Relaxed crystal structures

Cs5GdS4 (P-42m), relaxed in PBE:
{"group": "P-42m", "cell": {"a": 8.232, "c": 8.284}, "sites": [["Gd", "1a", 0, 0, 0], ["Cs", "1c", 0, 0, 0.5], ["Cs", "2e", 0.5, 0, 0], ["Cs", "2f", 0.5, 0, 0.5], ["S", "4n", 0.1827, 0.1827, 0.1979]]}

Cs5GdTe4 (I-4), relaxed in PBE:
{"group": "I-4", "cell": {"a": 9.12, "c": 15.46}, "sites": [["Gd", "2a", 0, 0, 0], ["Cs", "2c", 0, 0.5, 0.25], ["Cs", "4f", 0, 0.5, 0.9572], ["Cs", "4e", 0, 0, 0.3012], ["Te", "8g", 0.1689, 0.2117, 0.1112]]}

Cs4NaGdTe4 (I-4), relaxed in PBE:
{"group": "I-4", "cell": {"a": 8.782, "c": 14.377}, "sites": [["Gd", "2a", 0, 0, 0], ["Na", "2c", 0, 0.5, 0.25], ["Cs", "4f", 0, 0.5, 0.9352], ["Cs", "4e", 0, 0, 0.3203], ["Te", "8g", 0.1506, 0.2362, 0.1201]]}

Cs4KGdTe4 (I222), relaxed in PBE:
{"group": "I222", "cell": {"a": 8.546, "b": 15.38, "c": 8.346}, "sites": [["Gd", "2a", 0, 0, 0], ["K", "2c", 0, 0, 0.5], ["Cs", "8k", 0.1518, 0.3536, 0.2552], ["Te", "8k", 0.2067, 0.1074, 0.2091]]}

Cs4RbGdTe4 (I222), relaxed in PBE:
{"group": "I222", "cell": {"a": 8.571, "b": 15.201, "c": 8.886}, "sites": [["Gd", "2a", 0, 0, 0], ["Rb", "2c", 0, 0, 0.5], ["Cs", "8k", 0.148, 0.3529, 0.2761], ["Te", "8k", 0.2057, 0.1077, 0.198]]}
